Relaxed point defects in Sr5Sn2N6 (C2/c)

Each is one defect in a periodic cell, named by the atoms that it adds and removes. Nearby atoms may have rearranged, and its site needn't be the most stable one. Unless it was free, the lattice is the bulk crystal's, which may come from another functional.

Sn in place of one N atom (N35Sn13Sr30, charge +5), relaxed in r2SCAN:
78
Lattice="10.8347 0 -0.0125 5.4173 10.2491 -0.0062 -2.3846 0 13.5855" pbc="T T T"
Sr 5.838 4.884 0.02
Sr 10.298 5.223 0.068
N 8.694 0.529 0.963
Sn 8.235 2.696 0.989
Sn 13.664 5.997 1.037
N 3.033 3.787 1.06
N 8.432 7.368 1.23
Sn 8.352 9.528 1.193
N 10.243 10.154 1.421
N 10.014 3.316 1.748
N 4.602 6.686 1.743
N 11.97 6.566 2.047
N 6.599 3.118 2.211
Sr 6.767 0.557 2.729
Sr 3.77 1.855 2.884
Sr 11.974 4.161 2.912
Sr 6.447 7.667 2.911
N 7.207 10.238 2.893
Sr 10.19 0.961 3.289
Sr 10.195 7.737 3.303
Sr 5.058 4.654 3.645
Sr 8.501 4.063 3.794
Sr 13.764 7.505 3.862
N 3.114 3.532 4.746
N 13.711 10.062 4.691
N 4.728 0.095 4.828
Sn 8.048 9.796 4.824
N 8.182 7.665 4.901
N 10.447 3.024 5.102
N 4.938 6.858 5.15
Sn 1.514 2.827 5.735
N 6.911 4.379 5.685
N 11.739 7.384 5.719
Sn 11.945 9.521 5.652
Sn 6.777 6.496 5.92
Sr 8.856 1.547 6.84
Sr 4.418 8.68 6.833
Sr 4.677 1.744 6.91
Sr 3.781 5.029 6.926
Sr 10.183 5.056 6.954
Sr 9.2 8.151 7.312
N 12.38 9.762 7.69
Sn 1.663 0.641 7.766
N 1.959 2.781 7.754
Sn 7.089 4.286 7.779
Sn 12.394 7.549 7.754
N 7.367 6.434 7.95
N 8.823 3.498 8.495
N 3.387 7.027 8.52
N 3.397 0.076 8.621
N -0.118 0.171 8.631
N 5.364 3.676 8.717
N 10.828 6.859 8.892
Sr -0.086 2.613 9.736
Sr 5.384 6.139 9.838
Sr 10.842 9.46 9.819
Sr 3.641 2.499 10.142
Sr 3.645 9.293 10.249
Sr 9.053 5.878 10.373
Sr 7.218 2.674 10.561
Sr 1.848 5.958 10.59
Sr 7.274 9.441 10.639
N 7.248 0.184 11.419
N 1.755 3.452 11.432
N 7.203 7.075 11.661
N 9.253 10.229 11.806
N 9.148 3.478 11.857
N 3.777 6.827 11.901
Sn 5.608 0.676 12.551
N 5.224 2.82 12.559
Sn 0.145 4.021 12.584
N 10.876 6.221 12.559
Sn 5.5 7.518 12.753
N 4.998 9.649 12.904
Sr 2.621 1.743 13.282
Sr 8.87 1.49 13.418
Sr 2.289 8.44 13.363
Sr 8.98 8.295 13.485

Sn in place of one N atom (N35Sn13Sr30, charge -1), relaxed in r2SCAN:
78
Lattice="10.8347 0 -0.0125 5.4173 10.2491 -0.0062 -2.3846 0 13.5855" pbc="T T T"
Sr 11.344 8.376 0.025
Sr 5.827 4.982 0.057
Sr 4.957 8.7 0.062
Sn 8.299 9.568 0.902
N 8.574 0.604 1.02
Sn 8.27 2.794 0.953
Sn 13.714 6.157 1.049
N 3.08 3.979 1.069
N 8.539 7.409 1.055
N 10.123 10.214 1.553
N 10.075 3.403 1.659
N 4.695 6.791 1.765
N 6.603 10.177 1.857
N 6.598 3.265 2.054
N 12.063 6.757 2.112
Sr 6.647 0.75 2.882
Sr 11.965 4.286 3.01
Sr 6.662 7.702 3.007
Sr 10.141 0.981 3.155
Sr 3.342 1.168 3.423
Sr 4.889 4.474 3.516
Sr 10.221 7.811 3.463
Sr 8.437 4.137 3.858
Sr 13.934 7.655 3.877
N 13.796 10.158 4.604
N 3.015 3.421 4.697
N 8.496 6.542 4.767
N 5.029 0.017 4.969
N 10.419 3.329 5.068
N 4.914 6.659 5.19
Sn 6.73 10.008 5.309
Sn 1.404 2.605 5.713
N 6.527 3.948 5.726
N 11.903 7.423 5.728
Sn 12.196 9.595 5.747
Sn 6.774 6.15 5.826
Sr 9.165 1.49 6.711
Sr 4.627 1.784 6.743
Sr 10.14 5.212 6.724
Sr 3.704 4.877 6.833
Sr 9.186 8.398 6.805
Sr 4.615 8.464 7.069
N 1.904 2.8 7.801
Sn 7.065 4.045 7.751
Sn 12.46 7.489 7.77
N 12.813 9.632 7.791
Sn 1.703 0.598 7.887
N 7.24 6.23 7.893
N 8.879 3.439 8.451
N 3.55 0.088 8.629
N 3.372 6.758 8.57
N 5.417 3.491 8.849
N 10.801 6.982 8.861
N 0.059 0.133 9.05
Sr -0.007 2.626 9.73
Sr 5.342 5.915 9.814
Sr 10.876 9.443 9.779
Sr 3.607 2.424 10.128
Sr 8.976 5.85 10.08
Sr 3.694 9.299 10.337
Sr 7.279 2.62 10.58
Sr 1.814 6.052 10.646
Sr 7.32 9.375 10.65
N 7.294 0.187 11.529
N 1.814 3.565 11.512
N 7.213 6.87 11.512
N 9.198 3.521 11.837
N 3.828 0.01 11.907
N 3.745 6.863 11.934
N 5.371 9.613 12.45
N 5.309 2.853 12.506
Sn 5.61 0.692 12.584
Sn 0.16 4.123 12.602
N 10.77 6.293 12.596
Sn 5.575 7.449 12.602
Sr 8.917 1.586 13.5
Sr 2.623 1.856 13.474
Sr 8.017 5.294 13.555

Sn in place of one N atom (N35Sn13Sr30, charge +2, atomic moments summing to 0.6 μB), relaxed in r2SCAN:
78
Lattice="10.8347 0 -0.0125 5.4173 10.2491 -0.0062 -2.3846 0 13.5855" pbc="T T T"
Sr 10.335 5.274 0.039
Sr 5.804 4.975 0.059
Sr 11.304 8.411 0.055
Sn 8.274 9.612 0.903
N 8.493 0.584 1.045
Sn 8.194 2.777 1.002
N 2.884 3.934 1.119
Sn 13.633 6.135 1.058
N 8.527 7.477 1.084
N 4.635 0.131 1.458
N 9.991 3.369 1.745
N 4.633 6.76 1.712
N 1.221 0.054 1.945
N 6.523 3.264 2.102
N 12.004 6.812 2.107
Sr 3.171 1.905 2.693
Sr 6.502 0.749 2.852
Sr 6.57 7.708 2.899
Sr 11.741 4.465 3.137
Sr 10.112 0.949 3.206
Sr 4.927 4.613 3.529
Sr 10.101 7.722 3.459
Sr 13.895 7.645 3.909
Sr 8.401 3.827 4.031
N 2.926 3.737 4.621
N 13.639 10.2 4.637
N 8.798 6.187 4.941
N 5.182 6.87 4.967
Sn 7.998 9.966 5.018
N 10.152 10.227 4.973
N 10.483 2.907 5.12
Sn 1.605 2.552 5.628
Sn 6.909 6.083 5.709
N 11.931 7.39 5.748
Sn 12.027 9.52 5.706
N 6.4 3.955 5.823
Sr 10.415 4.958 6.746
Sr 9.02 1.354 6.885
Sr 4.889 1.743 6.912
Sr 3.768 4.87 6.872
Sr 5.081 8.25 7.125
Sr 9.199 7.976 7.206
N 2.018 2.832 7.741
N 12.411 9.8 7.75
Sn 1.767 0.672 7.815
Sn 7.07 4.185 7.819
N 7.004 6.411 7.826
Sn 12.503 7.583 7.788
N 8.891 3.528 8.444
N 3.442 6.919 8.546
N 3.483 0.01 8.649
N -0.018 0.159 8.707
N 5.44 3.529 8.897
N 10.859 6.925 8.883
Sr -0.034 2.629 9.741
Sr 10.87 9.423 9.848
Sr 5.328 5.914 9.909
Sr 3.607 2.464 10.116
Sr 9.099 5.825 10.335
Sr 3.729 9.315 10.346
Sr 7.244 2.626 10.603
Sr 1.827 6.05 10.648
Sr 7.313 9.358 10.633
N 7.278 0.15 11.531
N 1.775 3.555 11.488
N 7.209 6.89 11.548
N 9.183 3.491 11.83
N 9.247 10.247 11.843
N 3.748 6.865 11.94
N 5.332 9.634 12.437
N 5.287 2.838 12.531
Sn 5.601 0.681 12.597
Sn 0.133 4.082 12.62
N 10.754 6.249 12.585
Sn 5.563 7.477 12.627
Sr 2.683 1.826 13.275
Sr 8.823 1.597 13.52
Sr 2.482 8.644 13.559

Sn in place of one N atom (N35Sn13Sr30, charge +4, atomic moments summing to 0.7 μB), loosely relaxed in r2SCAN:
78
Lattice="10.8347 0 -0.0125 5.4173 10.2491 -0.0062 -2.3846 0 13.5855" pbc="T T T"
Sr 11.278 8.374 0.109
Sr 4.936 8.61 0.05
Sn 8.296 2.73 0.945
N 3.114 3.929 0.865
Sn 13.651 6.115 0.949
Sn 8.24 9.525 1.092
N 8.322 0.57 1.192
N 8.405 7.332 1.194
N 10.185 3.31 1.489
N 10.036 10.187 1.741
N 4.575 6.738 1.779
N 6.794 3.582 2.069
N 11.993 6.531 2.124
N 6.544 10.136 2.078
Sr 12.19 3.99 2.706
Sr 8.747 5.195 2.711
Sr 6.394 1.094 2.965
Sr 10.048 0.98 3.139
Sr 6.447 7.753 3.056
Sr 4.891 4.434 3.424
Sr 10.374 8.014 3.501
Sr 2.918 0.763 3.918
Sr 13.866 7.442 3.883
N 3.02 3.279 4.682
N 8.598 6.728 4.791
N 8.14 0.843 4.913
N 5.08 6.74 5.109
N 10.332 10.239 5.13
Sn 8.316 3 5.199
Sn 6.905 6.015 5.678
N 12.059 7.64 5.69
N 1.042 0.697 5.83
N 6.424 3.882 5.774
Sn 12.177 9.804 5.847
Sn 1.388 2.827 5.869
Sr 10.297 5.46 6.539
Sr 9.306 8.447 6.832
Sr 4.689 1.868 6.853
Sr 3.83 4.916 6.893
Sr 9.375 0.857 7.173
Sr 5.314 8.13 7.296
N 8.997 3.305 7.427
Sn 12.639 7.595 7.741
Sn 1.763 0.698 7.847
N 2.179 2.835 7.842
Sn 7.128 4.081 7.838
N 7.094 6.237 7.811
N 12.743 9.723 7.89
N 3.525 -0.001 8.551
N 3.54 6.849 8.551
N 10.907 6.944 8.7
N 5.562 3.432 8.939
N 0.145 0.16 9.023
Sr 0.059 2.827 9.523
Sr 10.895 9.434 9.804
Sr 5.376 5.827 10.005
Sr 3.667 2.378 10.223
Sr 9.117 6.11 10.229
Sr 3.753 9.276 10.426
Sr 1.903 6.075 10.573
Sr 7.188 2.486 10.717
Sr 7.285 9.427 10.696
N 1.841 3.566 11.361
N 9.247 3.511 11.543
N 7.209 6.925 11.574
N 7.281 0.081 11.668
N 3.787 6.866 11.945
N 9.208 10.205 11.927
Sn 0.193 4.109 12.422
N 5.31 2.759 12.511
N 10.691 6.267 12.488
N 5.364 9.648 12.628
Sn 5.558 0.584 12.69
Sn 5.579 7.464 12.701
Sr 8.129 5.166 13.303
Sr 9.085 1.498 13.427
Sr 2.43 1.732 13.447
Sr 3.425 4.908 13.576

Sn in place of one Sr atom (N36Sn13Sr29, charge +2), relaxed in r2SCAN:
78
Lattice="10.8347 0 -0.0125 5.4173 10.2491 -0.0062 -2.3846 0 13.5855" pbc="T T T"
Sr 4.926 8.658 0.019
Sr 10.302 5.411 0.116
Sr 4.946 1.837 0.172
Sr 6.016 5.041 0.192
N 3.281 3.858 0.772
Sn 13.703 6.017 0.907
Sn 8.318 2.706 0.973
N 8.492 7.281 1.047
N 8.508 0.524 1.056
Sn 8.289 9.477 1.058
N 10.175 3.317 1.512
N 4.627 6.71 1.693
N 10.108 10.106 1.726
N 12.033 6.484 2.031
N 6.689 3.236 2.129
N 6.64 10.03 2.144
Sr 12.096 4.01 2.841
Sr 6.635 0.735 2.982
Sr 6.576 7.569 2.99
Sr 10.187 0.917 3.255
Sr 10.299 7.717 3.43
Sr 4.941 4.271 3.594
Sr 8.537 4.261 3.786
Sr 13.883 7.493 3.76
Sr 3.033 0.621 3.949
N 8.454 6.737 4.744
N 13.934 9.996 4.679
N 3.121 3.127 4.829
N 10.458 3.345 4.889
N 5.001 6.674 5.103
N 10.445 10.124 5.107
Sn 1.333 2.689 5.738
N 6.704 3.918 5.798
Sn 6.831 6.119 5.83
N 12.095 7.319 5.789
Sn 12.259 9.506 5.758
N 1.023 0.517 5.914
Sr 4.723 8.724 6.589
Sr 9.167 1.634 6.727
Sr 4.896 1.85 6.761
Sr 3.644 5.073 6.83
Sr 10.362 5.248 6.779
Sr 9.096 8.424 6.877
N 1.477 3.085 7.833
Sn 12.531 7.642 7.84
N 12.77 9.818 7.806
Sn 1.601 0.9 7.906
Sn 7.165 4.143 7.852
N 7.345 6.291 7.879
N 9.088 3.605 8.421
N 3.5 7.006 8.537
N 3.396 0.257 8.552
N 5.485 3.556 8.885
N 10.813 7.153 8.851
N -0.073 0.7 9.137
Sn -0.174 2.789 9.631
Sr 10.757 9.563 9.743
Sr 5.386 6.069 9.783
Sr 9.04 5.999 10.135
Sr 3.586 9.422 10.14
Sr 3.616 2.504 10.225
Sr 7.174 2.587 10.649
Sr 1.805 6.114 10.588
Sr 7.155 9.634 10.745
N 1.437 3.567 10.86
N 7.195 0.128 11.522
N 9.394 3.121 11.482
N 7.226 7.077 11.495
N 3.726 0.073 11.922
N 3.738 6.816 11.938
Sn 0.143 4.019 12.406
N 5.254 2.831 12.546
N 10.611 6.134 12.486
Sn 5.54 0.658 12.617
Sn 5.538 7.508 12.58
N 5.247 9.655 12.634
Sr 9.024 1.446 13.433
Sr 8.945 8.381 13.533
